Relaxed structures from a DFT study of a Si dangling bond (backed by two Si and one Ge) near the interface of HfO2/SiO2 on Si0.75Ge0.25(001) strained to Si

They can include metastable forms and reference structures, such as a clean host or a free molecule. Learned potentials proposed many of the starting structures, and made any amorphous part.

A reaction's end (Ge22H5Hf33O131Si100, net moment 1 μB), relaxed in HSE06:
291
Lattice="10.8885 0 0 0 10.8885 0 1.0626 -0.3853 38.1647" pbc="T T T"
O 2.841 2.756 0.091
O 8.311 8.132 0.141
Si 4.044 3.852 0.229
Si 9.475 9.264 0.207
Si 1.596 1.739 0.331
Si 1.996 7.061 0.292
Si 4.065 9.388 0.283
Si 7.203 6.98 0.404
Si 7.494 1.796 0.497
Si 9.129 3.56 0.498
Ge 2.823 0.051 1.548
Si 0.241 8.132 1.502
Si 8.509 0.043 1.635
Si 5.67 2.768 1.616
Si 3.064 5.502 1.632
Ge 5.581 8.175 1.63
Ge 8.296 5.384 1.737
Ge 0.06 2.745 1.763
Si 4.289 1.37 2.94
Ge 1.55 4.208 2.989
Si 9.806 6.784 2.959
Si 1.512 9.516 2.971
Ge 7.013 9.609 2.967
Si 6.907 4.086 3.136
Si 4.328 6.797 3.108
Si 9.759 1.284 3.173
Ge 8.396 8.153 4.34
Si 5.605 0.035 4.367
Ge 2.923 2.732 4.35
Si 8.339 2.707 4.419
Si 0.194 5.5 4.429
Si 2.905 8.193 4.362
Si 5.642 5.466 4.512
Si 0.251 10.836 4.467
Si 6.966 1.361 5.741
Si 1.558 6.848 5.744
Si 1.58 1.363 5.795
Si 4.248 4.1 5.778
Si 9.726 4.09 5.769
Si 7.034 6.825 5.816
Si 4.277 9.542 5.759
Si 9.733 9.513 5.767
Ge 8.344 -0.003 7.123
Si 0.2 2.727 7.146
Ge 5.601 2.709 7.132
Si 2.959 0.037 7.153
Ge 2.895 5.478 7.151
Si 8.402 5.466 7.159
Ge 11.061 8.141 7.16
Si 5.648 8.189 7.153
Si 9.725 1.364 8.507
Si 1.532 4.099 8.534
Ge 6.989 4.112 8.524
Si 4.308 6.816 8.532
Si 6.997 9.53 8.548
Ge 1.564 9.562 8.528
Si 4.282 1.364 8.576
Si 9.714 6.793 8.587
Si 5.679 0.02 9.919
Si 11.022 -0.005 9.886
Ge 8.349 2.693 9.932
Si 2.935 2.788 9.884
Si 11.087 5.442 9.934
Si 5.621 5.46 9.923
Ge 2.957 8.173 9.946
Si 8.347 8.176 9.925
Si 1.531 1.391 11.104
Si 4.296 4.109 11.337
Si 9.691 4.111 11.264
Si 1.552 6.8 11.312
Si 6.969 6.82 11.264
Si 9.687 9.535 11.327
Si 4.365 9.56 11.283
Si 6.99 1.335 11.378
Ge 2.938 0.107 12.485
Ge 11.042 2.653 12.522
Si 5.646 2.724 12.736
Si 2.971 5.531 12.686
Ge 8.321 5.471 12.667
Ge 5.669 8.183 12.741
Si 11.082 8.174 12.658
Si 8.332 -0.031 12.77
Si 1.629 9.589 13.85
Ge 1.556 4.064 13.86
Si 4.285 1.316 14.05
Si 9.755 1.313 14.044
Si 6.97 4.097 14.129
Si 9.732 6.841 14.054
Si 4.221 6.905 14.179
Ge 7.04 9.517 14.324
Si 2.634 2.487 15.203
Si 10.9 5.197 15.202
Si 0.533 0.17 15.269
Si 8.69 2.962 15.292
Si 3.246 8.774 15.324
Si 5.036 10.383 15.312
Si 5.834 5.748 15.424
Si 8.246 7.821 15.609
O 1.56 1.365 15.708
O 9.794 4.093 15.763
O 7.053 6.743 15.857
H 0.767 5.798 16.321
O 8.152 2.203 16.64
O 3.056 3.281 16.558
O 11.168 10.246 16.677
O 2.464 8.675 16.796
O 5.139 5.376 16.853
O 8.883 8.046 17.113
Si 1.259 9.368 17.649
O 4.815 -0.148 18.05
Si 7.862 2.707 18.144
Si 2.591 3.369 18.099
O 6.46 3.513 18.081
H 4.522 0.758 18.18
O 1.07 3.956 18.231
O 10.041 5.897 18.164
Si 5.316 4.639 18.265
Si 9.79 7.486 18.343
O 11.217 8.235 18.334
H 5.64 10.659 18.541
O 9.225 3.46 18.631
O 2.709 1.883 18.718
O 3.824 4.207 18.767
Si 10.504 4.474 18.799
O 1.878 10.271 18.838
O 7.482 1.477 19.105
O 5.944 5.565 19.437
Si 2.06 0.754 19.669
O 9.031 7.744 19.783
O 0.588 1.333 20.057
O 6.71 10.079 20.116
Si 7.58 0.549 20.412
O 10.718 4.702 20.372
O 9.17 0.268 20.594
O 2.932 0.574 21.011
Si 6.379 5.186 20.953
Si 10.421 1.052 21.217
O 7.82 4.534 21.239
Si 9.2 7.984 21.378
Hf 5.999 8.791 21.437
O 5.272 4.163 21.584
O 6.372 6.658 21.653
O 7.102 1.203 21.794
O 3.244 5.764 21.822
O 10.346 8.952 21.786
Hf 9.711 4.466 21.984
O 4.16 8.228 22.034
O 10.035 2.416 22.074
O 9.317 6.572 22.224
O 7.847 8.552 22.186
O 2.848 3.151 22.318
Si 3.881 4.372 22.345
O 1.561 7.716 22.297
O 11.077 0.288 22.485
Si 3.018 7.194 22.522
O 5.436 10.247 22.721
Hf 3.128 1.041 22.923
O 11.277 4.812 23.305
Hf 0.705 9.24 23.284
O 2.605 9.961 23.433
Hf 7.574 6.633 23.479
Hf 6.583 0.844 23.681
O 4.891 1.926 23.716
O 1.589 1.829 23.884
O 3.838 4.601 23.999
O 6.468 5.008 23.976
Hf 10.44 1.547 24.112
O 8.852 4.866 24.1
O 8.407 1.981 24.165
O 3.349 7.213 24.194
O 5.88 7.605 24.202
Hf 1.842 3.837 24.334
Hf 4.448 9.194 24.275
O 11.464 7.83 24.811
Hf 10.422 6.037 24.883
O 8.725 7.439 24.935
O 10.641 10.61 24.884
O 6.219 10.154 25.046
Hf 5.04 5.915 25.143
O 3.71 0.333 25.221
Hf 7.497 3.607 25.17
O 11.002 3.069 25.414
O 1.373 5.487 25.612
O 6.569 1.676 25.677
Hf 4.533 2.185 25.856
O 2.713 3.011 26.047
O 5.582 4.005 26.082
Hf 2.157 7.317 26.163
O 3.709 8.775 26.174
O 6.698 6.264 26.48
O 3.753 6.026 26.66
O 8.608 9.765 26.672
O 9.785 5.996 26.759
Hf 6.825 -0.248 26.909
Hf 8.3 7.577 26.936
Hf 10.527 10.425 26.941
O 1.457 0.771 27.006
O 1.281 9.119 27.024
O 7.984 3.751 27.064
Hf 3.019 10.469 27.063
O 9.929 1.453 27.192
Hf 0.938 2.708 27.315
O 4.691 0.898 27.499
O 6.505 8.819 27.713
Hf 6.51 4.915 28.051
O 1.944 6.901 28.219
O 9.974 7.931 28.173
O 7.26 1.136 28.333
O 10.385 3.91 28.352
Hf 8.873 2.494 28.531
O 2.241 3.783 28.473
O 4.908 3.679 28.621
Hf 3.378 5.466 28.645
O 8.024 6.171 28.697
Hf 9.956 5.854 28.9
O 5.217 6.394 28.997
O 2.771 9.715 29.026
O 10.622 10.325 29.019
Hf 0.831 8.506 29.128
Hf 5.595 1.88 29.353
O 0.922 1.863 29.508
Hf 5.768 8.331 29.544
O 7.298 3.46 29.56
O 5.405 10.481 29.798
O 3.731 1.505 30.048
O 11.066 6.93 30.261
O 9.268 1.865 30.418
Hf 2.356 2.966 30.354
O 2.895 5.1 30.527
O 7.379 8.21 30.526
Hf 10.893 0.479 30.733
Hf 3.611 10.363 30.674
O 9.543 4.642 30.904
O 4.414 8.479 31.047
O 0.898 9.351 31.035
O 5.854 2.49 31.395
Hf 7.929 3.233 31.551
O 1.947 0.838 31.749
O 1.063 3.679 31.813
Si 10.583 4.487 32.119
Si 7.715 8.4 32.092
O 3.51 3.38 32.212
O 7.073 4.915 32.234
O 9.173 7.837 32.347
Hf 11.162 7.857 32.296
O 9.88 0.09 32.426
O 2.399 7.207 32.411
O 7.469 9.943 32.473
Hf 2.518 5.18 32.609
Si 4.83 2.592 32.664
O 7.815 1.697 32.781
O 11.243 5.803 32.764
O 3.214 9.833 32.85
O 6.509 7.582 32.905
O 4.251 1.111 33.024
Si 8.413 0.239 33.077
Si 2.743 0.466 33.139
O 4.733 5.946 33.092
Hf 4.057 7.946 33.115
O 9.774 3.575 33.225
Si 6.381 5.933 33.242
O 5.427 3.302 34.002
O 11.185 8.705 34.088
O 1.919 0.776 34.453
O 2.444 5.193 34.568
O 8.266 0.055 34.698
O 7.188 5.835 34.654
Si 9.984 3.419 34.886
O 3.421 7.599 34.968
O 11.51 2.871 35.226
O 8.796 2.485 35.413
O 9.628 4.893 35.425
O 9.264 7.447 35.398
O 3.486 2.517 35.482
Si 5.11 2.775 35.529
Si 10.757 8.122 35.521
Si 1.955 1.942 35.588
Si 8.487 6.046 35.617
Si 2.445 6.439 35.592
Si 7.806 1.226 35.71
O 6.196 1.551 35.65
O 11.828 6.968 35.87
O 5.44 3.759 36.787
O 10.812 9.188 36.775
O 1.865 1.243 37.043
O 2.845 5.864 37.061
O 7.867 5.976 37.113
O 8.113 0.767 37.216
H 5.78 9.576 37.242
H 10.679 3.604 37.339
O 4.008 7.913 37.975

A reaction's end (Ge22H5Hf33O131Si100, net moment 1 μB), relaxed in HSE06:
291
Lattice="10.8885 0 0 0 10.8885 0 1.0626 -0.3853 38.1647" pbc="T T T"
O 2.862 2.752 0.142
Si 4.063 3.85 0.223
O 8.332 8.129 0.182
Si 9.496 9.261 0.189
Si 1.611 1.736 0.332
Si 2.016 7.053 0.267
Si 4.091 9.388 0.275
Si 7.221 6.974 0.395
Si 7.512 1.79 0.478
Si 9.152 3.554 0.489
Si 0.266 8.129 1.492
Ge 2.846 0.045 1.554
Si 8.532 0.043 1.629
Si 5.696 2.766 1.614
Si 3.082 5.502 1.628
Ge 5.602 8.173 1.636
Ge 8.317 5.374 1.738
Ge 0.075 2.741 1.774
Si 4.317 1.365 2.932
Si 9.832 6.778 2.942
Ge 1.573 4.206 2.981
Si 1.534 9.506 2.966
Ge 7.038 9.608 2.958
Si 6.929 4.078 3.136
Si 4.346 6.793 3.103
Si 9.776 1.276 3.174
Ge 8.421 8.145 4.338
Si 5.63 0.03 4.375
Ge 2.947 2.726 4.352
Si 8.36 2.7 4.425
Si 0.212 5.493 4.431
Si 2.926 8.186 4.366
Si 5.662 5.461 4.51
Si 0.274 10.827 4.465
Si 6.993 1.353 5.746
Si 1.582 6.836 5.741
Si 1.603 1.353 5.79
Si 4.274 4.092 5.773
Si 9.75 4.079 5.769
Si 7.058 6.816 5.809
Si 4.302 9.533 5.757
Si 9.758 9.502 5.761
Ge 8.373 -0.018 7.134
Ge 5.627 2.704 7.142
Si 2.983 0.029 7.153
Si 0.227 2.716 7.15
Ge 2.918 5.463 7.159
Si 8.425 5.457 7.16
Ge 11.082 8.129 7.165
Si 5.675 8.18 7.155
Si 9.757 1.352 8.51
Si 1.557 4.082 8.539
Ge 7.016 4.108 8.528
Si 4.338 6.802 8.527
Ge 1.588 9.551 8.521
Si 4.308 1.352 8.573
Si 9.736 6.778 8.586
Si 7.024 9.514 8.553
Si 5.706 0.01 9.922
Si 11.054 -0.019 9.902
Ge 8.372 2.676 9.944
Si 2.968 2.774 9.893
Si 11.109 5.426 9.938
Si 5.648 5.455 9.943
Ge 2.979 8.157 9.944
Si 8.374 8.158 9.936
Si 1.577 1.369 11.113
Si 4.33 4.091 11.345
Si 9.713 4.095 11.266
Si 1.579 6.783 11.304
Si 6.999 6.811 11.284
Si 4.392 9.539 11.268
Si 9.712 9.518 11.331
Si 7.013 1.319 11.386
Ge 2.978 0.079 12.512
Ge 11.072 2.629 12.529
Ge 8.337 5.437 12.702
Si 2.998 5.517 12.683
Si 11.111 8.15 12.659
Si 8.348 -0.06 12.775
Si 5.678 2.71 12.759
Ge 5.691 8.178 12.754
Ge 1.581 4.052 13.844
Si 1.665 9.55 13.853
Si 9.785 1.276 14.027
Si 4.312 1.305 14.072
Si 9.763 6.816 14.05
Si 6.994 4.062 14.176
Si 4.246 6.886 14.174
Ge 7.051 9.509 14.341
Si 2.646 2.483 15.214
Si 10.936 5.176 15.211
Si 0.559 0.136 15.271
Si 8.735 2.903 15.319
Si 3.275 8.743 15.348
Si 5.078 10.408 15.436
Si 5.848 5.737 15.458
Si 8.278 7.807 15.601
O 1.571 1.349 15.662
O 9.836 4.055 15.724
O 7.089 6.725 15.824
H 0.819 5.779 16.313
O 3.018 3.304 16.545
O 8.262 2.096 16.647
O 11.209 10.22 16.668
O 2.493 8.65 16.803
O 5.292 0.104 16.946
O 5.112 5.438 16.866
O 8.93 8.072 17.068
Si 1.294 9.357 17.671
H 5.575 10.452 17.69
O 6.466 3.491 17.769
Si 7.851 2.708 18.105
Si 2.569 3.371 18.107
O 10.055 5.911 18.089
O 1.06 3.996 18.212
Si 5.339 4.57 18.218
Si 9.807 7.489 18.326
O 11.241 8.23 18.328
O 9.195 3.513 18.559
O 2.612 1.891 18.703
O 3.847 4.164 18.734
Si 10.485 4.498 18.786
O 1.949 10.268 18.816
O 7.411 1.614 19.17
O 6.063 5.33 19.424
H 5.429 7.963 19.417
Si 2.01 0.762 19.677
O 9.022 7.741 19.724
O 11.382 1.244 20.006
O 6.566 10.222 20.159
O 10.671 4.735 20.349
Si 7.471 0.632 20.456
O 9.061 0.301 20.599
O 2.851 0.61 21.022
Si 6.372 5.061 20.985
Hf 5.883 8.6 21.071
Si 10.344 1.039 21.207
O 7.809 4.429 21.301
Si 9.14 7.982 21.334
O 5.227 4.086 21.604
O 6.307 6.549 21.631
O 7.048 1.305 21.843
O 3.312 5.83 21.814
O 10.289 8.935 21.766
O 10.034 2.431 22.047
Hf 9.699 4.472 22.003
O 7.725 8.499 22.011
O 4.203 8.327 22.143
O 9.267 6.57 22.176
O 1.594 7.785 22.244
O 2.8 3.2 22.342
Si 3.858 4.402 22.371
O 10.982 0.276 22.48
Si 3.035 7.245 22.536
O 4.998 10.657 22.809
Hf 3.201 1.018 22.936
O 11.271 4.838 23.301
Hf 0.662 9.254 23.271
Hf 7.525 6.68 23.441
O 2.512 10.005 23.517
Hf 6.448 0.931 23.686
O 4.849 2.152 23.84
O 1.571 1.819 23.893
O 3.794 4.669 24.014
O 6.451 5.043 23.982
Hf 10.425 1.559 24.098
O 8.838 4.891 24.087
O 8.396 2.045 24.185
O 3.32 7.241 24.2
O 5.867 7.622 24.228
Hf 4.457 9.255 24.227
Hf 1.827 3.822 24.318
O 11.437 7.837 24.785
Hf 10.406 6.043 24.878
O 8.701 7.455 24.914
O 10.605 10.625 24.888
O 6.274 10.155 24.951
Hf 5.025 5.956 25.145
Hf 7.494 3.639 25.157
O 3.74 0.397 25.264
O 10.975 3.098 25.412
O 1.349 5.51 25.618
O 6.547 1.683 25.718
Hf 4.516 2.26 25.924
O 2.677 3.05 26.069
O 5.583 4.061 26.109
Hf 2.141 7.345 26.129
O 3.688 8.813 26.139
O 6.679 6.298 26.505
O 3.735 6.06 26.666
O 8.592 9.772 26.676
Hf 6.813 -0.218 26.849
O 9.744 6.007 26.752
Hf 8.277 7.593 26.911
Hf 10.513 10.442 26.925
O 1.438 0.792 27.016
O 1.257 9.132 27.014
Hf 3.013 10.491 27.037
O 7.967 3.759 27.07
O 9.917 1.469 27.195
Hf 0.91 2.731 27.292
O 4.685 0.893 27.543
O 6.459 8.86 27.698
Hf 6.483 4.918 28.041
O 1.916 6.914 28.213
O 9.958 7.935 28.169
O 7.255 1.114 28.335
O 10.36 3.919 28.361
Hf 8.845 2.498 28.517
O 2.206 3.806 28.484
O 4.884 3.648 28.601
Hf 3.343 5.491 28.626
O 8.003 6.168 28.711
Hf 9.931 5.869 28.877
O 5.189 6.4 29.002
O 2.766 9.707 29.008
O 10.607 10.333 29.022
Hf 0.817 8.516 29.106
Hf 5.579 1.847 29.345
O 0.911 1.872 29.535
Hf 5.749 8.346 29.52
O 7.267 3.448 29.564
O 5.381 10.484 29.84
O 3.712 1.501 30.074
Hf 2.354 2.976 30.343
O 11.041 6.946 30.267
O 9.244 1.864 30.421
O 2.894 5.118 30.532
O 7.359 8.231 30.517
Hf 10.877 0.49 30.721
Hf 3.57 10.355 30.666
O 9.521 4.629 30.933
O 4.394 8.47 31.048
O 0.919 9.358 31.027
O 5.848 2.473 31.411
Hf 7.912 3.225 31.531
O 1.935 0.834 31.777
O 1.065 3.691 31.816
Si 10.578 4.485 32.128
Si 7.703 8.418 32.077
O 3.508 3.391 32.22
O 7.074 4.91 32.249
O 9.163 7.863 32.348
Hf 11.152 7.859 32.257
O 9.878 0.086 32.432
O 2.388 7.213 32.419
O 7.453 9.958 32.479
Hf 2.506 5.186 32.586
Si 4.821 2.594 32.667
O 7.825 1.714 32.815
O 11.23 5.809 32.769
O 6.51 7.589 32.904
O 3.224 9.838 32.872
Si 8.412 0.246 33.072
O 4.238 1.134 33.086
O 4.736 5.951 33.102
Hf 4.058 7.95 33.087
Si 2.741 0.467 33.152
Si 6.381 5.941 33.236
O 9.804 3.569 33.259
O 5.423 3.309 34.013
O 11.196 8.692 34.082
O 1.922 0.77 34.48
O 2.437 5.188 34.566
O 8.273 0.052 34.704
O 7.193 5.846 34.659
Si 9.998 3.418 34.898
O 3.432 7.605 34.974
O 11.52 2.873 35.277
O 9.277 7.444 35.425
O 3.494 2.517 35.534
O 8.821 2.482 35.459
Si 5.117 2.775 35.523
O 9.632 4.886 35.461
Si 10.775 8.114 35.505
Si 1.964 1.94 35.597
Si 8.493 6.044 35.608
Si 2.458 6.441 35.569
Si 7.818 1.225 35.702
O 6.209 1.56 35.674
O 11.847 6.975 35.906
O 5.45 3.758 36.797
O 10.816 9.187 36.772
O 1.876 1.238 37.065
O 2.869 5.859 37.05
O 7.871 5.982 37.118
O 8.114 0.751 37.22
H 5.809 9.58 37.241
H 10.733 3.627 37.355
O 4.035 7.911 37.99
